Relaxed structures: Pnma IrSi(101) on P63/mmc V2AlC(10-10)

4 cells of IrSi(101) on 3 of V2AlC(10-10), with [10-1] along [1-210]; the film is strained by +3.6% and +0.8% in the plane and −1.7% along its normal. The learned potential PET-MAD placed the film on the substrate, for up to three pairs of terminations. DFT then relaxed up to 6 Å on each side of the interface, with the rest of the substrate held and the rest of the film rigid, and the same atoms of each slab alone.

The interface (30 Al, 30 C, 48 Ir, 48 Si and 60 V atoms), relaxed in r2SCAN+rVV10:
216
Lattice="8.6392 0 0 0 13.0966 0 0 0 38.4" pbc="T T F"
Al 0.002 9.816 6.776
Al 2.881 9.816 6.776
Al 5.761 9.816 6.776
V 1.446 7.647 7.588
V 4.325 7.647 7.588
V 7.205 7.647 7.588
V 1.446 11.99 7.59
V 4.326 11.99 7.59
V 7.205 11.99 7.59
C 0.004 0.123 8.102
C 2.884 0.123 8.102
C 5.763 0.123 8.102
C 0.003 6.417 8.103
C 2.883 6.417 8.103
C 5.763 6.417 8.103
V 1.443 1.114 9.041
V 4.323 1.114 9.041
V 7.203 1.114 9.041
V 1.443 5.427 9.045
V 4.323 5.427 9.045
V 7.203 5.427 9.045
Al 1.44 9.821 9.104
Al 4.32 9.821 9.104
Al 7.2 9.821 9.104
Al 0.003 3.272 9.844
Al 2.883 3.272 9.844
Al 5.763 3.272 9.844
V 0.002 7.655 9.853
V 2.882 7.655 9.853
V 5.762 7.655 9.853
V 0.003 11.988 9.855
V 2.883 11.988 9.855
V 5.763 11.988 9.855
C 1.441 0.045 10.692
C 4.321 0.045 10.692
C 7.2 0.045 10.692
C 1.441 6.504 10.692
C 4.321 6.504 10.692
C 7.2 6.504 10.692
V 0 1.147 11.535
V 2.88 1.147 11.535
V 5.76 1.147 11.535
V 0.001 5.403 11.535
V 2.881 5.403 11.535
V 5.761 5.403 11.535
Al 0 9.82 11.525
Al 2.88 9.82 11.525
Al 5.76 9.82 11.525
Al 1.441 3.274 12.331
Al 4.321 3.274 12.331
Al 7.2 3.274 12.331
V 1.44 7.665 12.319
V 4.32 7.665 12.319
V 7.2 7.665 12.319
V 1.441 11.982 12.318
V 4.321 11.982 12.318
V 7.201 11.982 12.318
C 0 0 13.164
C 2.88 0 13.164
C 5.76 0 13.164
C 0 6.548 13.164
C 2.88 6.548 13.164
C 5.76 6.548 13.164
V 1.44 1.116 14.01
V 4.322 1.116 14.017
V 7.199 1.113 14.009
V 1.44 5.433 14.01
V 4.322 5.432 14.017
V 7.199 5.435 14.009
Al 1.444 9.823 14.028
Al 4.319 9.822 14.023
Al 7.196 9.822 14.031
Al 2.876 3.274 14.784
Al 5.775 3.274 14.798
Al 8.631 3.274 14.78
V 0.002 7.68 14.812
V 2.882 7.676 14.82
V 5.755 7.674 14.82
V 0.002 11.964 14.811
V 2.882 11.969 14.819
V 5.755 11.971 14.819
C 1.447 6.578 15.665
C 4.324 6.56 15.669
C 7.189 6.572 15.653
C 1.447 13.066 15.664
C 4.324 13.084 15.669
C 7.189 13.072 15.652
V 2.875 1.118 16.481
V 5.777 1.116 16.505
V 8.634 1.09 16.466
V 2.875 5.43 16.482
V 5.776 5.432 16.506
V 8.634 5.457 16.468
Al 5.734 9.822 16.548
Al 8.634 9.821 16.544
Al 2.893 9.822 16.56
Al 1.372 3.274 17.178
Al 4.331 3.274 17.161
Al 7.284 3.274 17.242
V 4.314 7.633 17.337
V 1.449 7.675 17.347
V 7.181 7.664 17.315
V 1.449 11.968 17.345
V 4.313 12.01 17.336
V 7.181 11.979 17.312
C 2.882 6.605 18.198
C 5.76 6.649 18.233
C 8.616 6.679 18.169
C 2.881 13.038 18.195
C 5.76 12.993 18.23
C 8.616 12.963 18.168
V 1.368 1.07 18.82
V 1.369 5.478 18.826
V 7.23 1.027 18.932
V 7.232 5.52 18.936
V 4.342 1.065 19.011
V 4.341 5.48 19.012
Al 2.835 3.271 19.332
Al 5.806 3.272 19.386
Al 0.007 3.271 19.735
Si 2.408 8.344 20.572
Si 2.406 11.281 20.569
Si 2.572 1.245 20.878
Si 2.572 5.286 20.881
Si 6.3 8.304 20.994
Si 6.301 11.326 20.99
Si 6.03 1.415 21.212
Si 6.039 5.122 21.219
Ir 4.326 9.814 21.203
Ir 8.631 1.335 21.276
Ir 4.282 3.274 21.333
Ir 8.626 5.2 21.282
Ir 4.297 6.963 21.325
Ir 0.075 8.231 21.292
Ir 0.074 11.394 21.292
Ir 4.294 12.664 21.314
Si 0.448 3.264 22.889
Ir 6.676 3.26 22.921
Ir 6.706 6.739 22.943
Ir 6.672 9.818 22.924
Ir 6.704 12.896 22.938
Ir 2.391 8.343 23.018
Ir 2.392 11.291 23.017
Ir 2.321 1.735 23.083
Ir 2.315 4.796 23.085
Si 0.618 6.64 23.134
Si 0.482 9.816 23.056
Si 0.615 12.991 23.129
Si 4.316 9.817 23.613
Si 4.29 3.265 23.738
Si 4.298 6.609 23.678
Si 4.295 13.02 23.667
Si 6.279 1.566 24.586
Si 6.282 4.963 24.584
Si 6.224 8.227 24.69
Si 6.224 11.408 24.689
Si 1.259 1.606 25.218
Si 1.251 4.92 25.219
Si 1.356 8.208 25.185
Si 1.358 11.422 25.184
Ir 3.87 1.571 25.335
Ir 8.163 3.255 25.31
Ir 3.871 4.956 25.334
Ir 8.167 6.637 25.331
Ir 8.142 9.818 25.327
Ir 8.165 12.992 25.33
Ir 3.858 8.237 25.381
Ir 3.859 11.4 25.379
Ir 6.174 1.629 27.044
Ir 1.846 3.265 27.01
Ir 6.174 4.903 27.044
Ir 1.846 6.539 27.01
Ir 6.174 8.177 27.044
Ir 1.846 9.813 27.01
Ir 6.174 11.451 27.044
Ir 1.846 13.087 27.01
Si 4.402 3.27 27.191
Si 4.402 6.544 27.191
Si 4.402 9.818 27.191
Si 4.402 13.092 27.191
Si 8.111 3.26 27.736
Si 8.111 6.534 27.736
Si 8.111 9.808 27.736
Si 8.111 13.083 27.736
Si 1.407 1.627 28.722
Si 1.407 4.901 28.722
Si 1.407 8.176 28.722
Si 1.407 11.45 28.722
Si 5.147 1.624 29.303
Ir 3.295 3.268 29.316
Si 5.147 4.898 29.303
Ir 3.295 6.542 29.316
Si 5.147 8.172 29.303
Ir 3.295 9.816 29.316
Si 5.147 11.446 29.303
Ir 3.295 13.09 29.316
Ir 7.657 1.626 29.415
Ir 7.657 4.9 29.415
Ir 7.657 8.174 29.415
Ir 7.657 11.448 29.415
Ir 5.675 3.258 30.953
Ir 5.675 6.533 30.953
Ir 5.675 9.807 30.953
Ir 5.675 13.081 30.953
Ir 1.411 1.624 31.09
Ir 1.411 4.898 31.09
Ir 1.411 8.172 31.09
Ir 1.411 11.446 31.09
Si 8.12 3.261 31.214
Si 8.12 6.536 31.214
Si 8.12 9.81 31.214
Si 8.12 13.084 31.214
Si 3.3 3.254 31.655
Si 3.3 6.529 31.655
Si 3.3 9.803 31.655
Si 3.3 13.077 31.655

The strained slab of Pnma IrSi(101) alone (48 Ir and 48 Si atoms), relaxed in r2SCAN+rVV10:
96
Lattice="8.6392 0 0 0 13.0966 0 0 0 24" pbc="T T F"
Si 2.343 1.644 6.505
Si 2.401 4.595 6.508
Si 2.337 11.898 6.495
Si 6.26 1.569 6.854
Si 6.25 4.633 6.932
Si 1.78 9.56 6.881
Si 6.218 11.53 6.92
Ir 4.284 0.056 7.116
Ir 4.296 3.045 7.071
Ir 4.377 5.991 7.063
Ir 0.022 1.576 7.221
Ir 0.036 4.681 7.238
Si 5.837 8.163 7.197
Ir 4.251 10.114 7.173
Ir 0.035 11.439 7.191
Ir 8.426 8.297 7.387
Ir 6.683 6.383 8.688
Ir 2.351 8.101 8.743
Ir 6.664 0.011 8.78
Ir 6.649 3.097 8.794
Si 0.52 6.482 8.793
Ir 6.605 9.942 8.809
Ir 2.388 1.746 8.882
Ir 2.393 4.788 8.861
Ir 2.294 11.332 8.886
Si 0.584 13.081 8.934
Si 0.489 3.182 8.958
Si 0.434 9.825 9.022
Si 4.271 6.445 9.366
Si 4.297 3.222 9.481
Si 4.267 9.786 9.519
Si 4.223 13.074 9.485
Si 6.251 8.111 10.383
Si 6.183 1.56 10.525
Si 6.228 4.833 10.46
Si 6.17 11.483 10.503
Si 1.316 1.606 11.029
Si 1.321 4.868 11.005
Si 1.347 8.089 10.956
Ir 8.157 6.483 11.107
Ir 3.867 8.041 11.102
Si 1.242 11.407 11.051
Ir 8.149 0.007 11.154
Ir 3.836 1.613 11.222
Ir 8.133 3.252 11.16
Ir 3.863 4.894 11.188
Ir 8.135 9.666 11.168
Ir 3.807 11.43 11.192
Ir 1.827 3.223 12.833
Ir 1.827 6.497 12.833
Ir 1.827 9.771 12.833
Ir 1.827 13.045 12.833
Ir 6.155 1.587 12.868
Ir 6.155 4.861 12.868
Ir 6.155 8.135 12.868
Ir 6.155 11.409 12.868
Si 4.383 3.227 13.014
Si 4.383 6.502 13.014
Si 4.383 9.776 13.014
Si 4.383 13.05 13.014
Si 8.092 3.218 13.559
Si 8.092 6.492 13.559
Si 8.092 9.766 13.559
Si 8.092 13.04 13.559
Si 1.388 1.585 14.545
Si 1.388 4.859 14.545
Si 1.388 8.133 14.545
Si 1.388 11.407 14.545
Si 5.127 1.581 15.127
Ir 3.276 3.225 15.139
Si 5.127 4.856 15.127
Ir 3.276 6.499 15.139
Si 5.127 8.13 15.127
Ir 3.276 9.774 15.139
Si 5.127 11.404 15.127
Ir 3.276 13.048 15.139
Ir 7.638 1.583 15.238
Ir 7.638 4.857 15.238
Ir 7.638 8.132 15.238
Ir 7.638 11.406 15.238
Ir 5.656 3.216 16.776
Ir 5.656 6.49 16.776
Ir 5.656 9.764 16.776
Ir 5.656 13.039 16.776
Ir 1.392 1.582 16.913
Ir 1.392 4.856 16.913
Ir 1.392 8.13 16.913
Ir 1.392 11.404 16.913
Si 8.101 3.219 17.038
Si 8.101 6.493 17.038
Si 8.101 9.767 17.038
Si 8.101 13.041 17.038
Si 3.28 3.212 17.479
Si 3.28 6.486 17.479
Si 3.28 9.76 17.479
Si 3.28 13.034 17.479
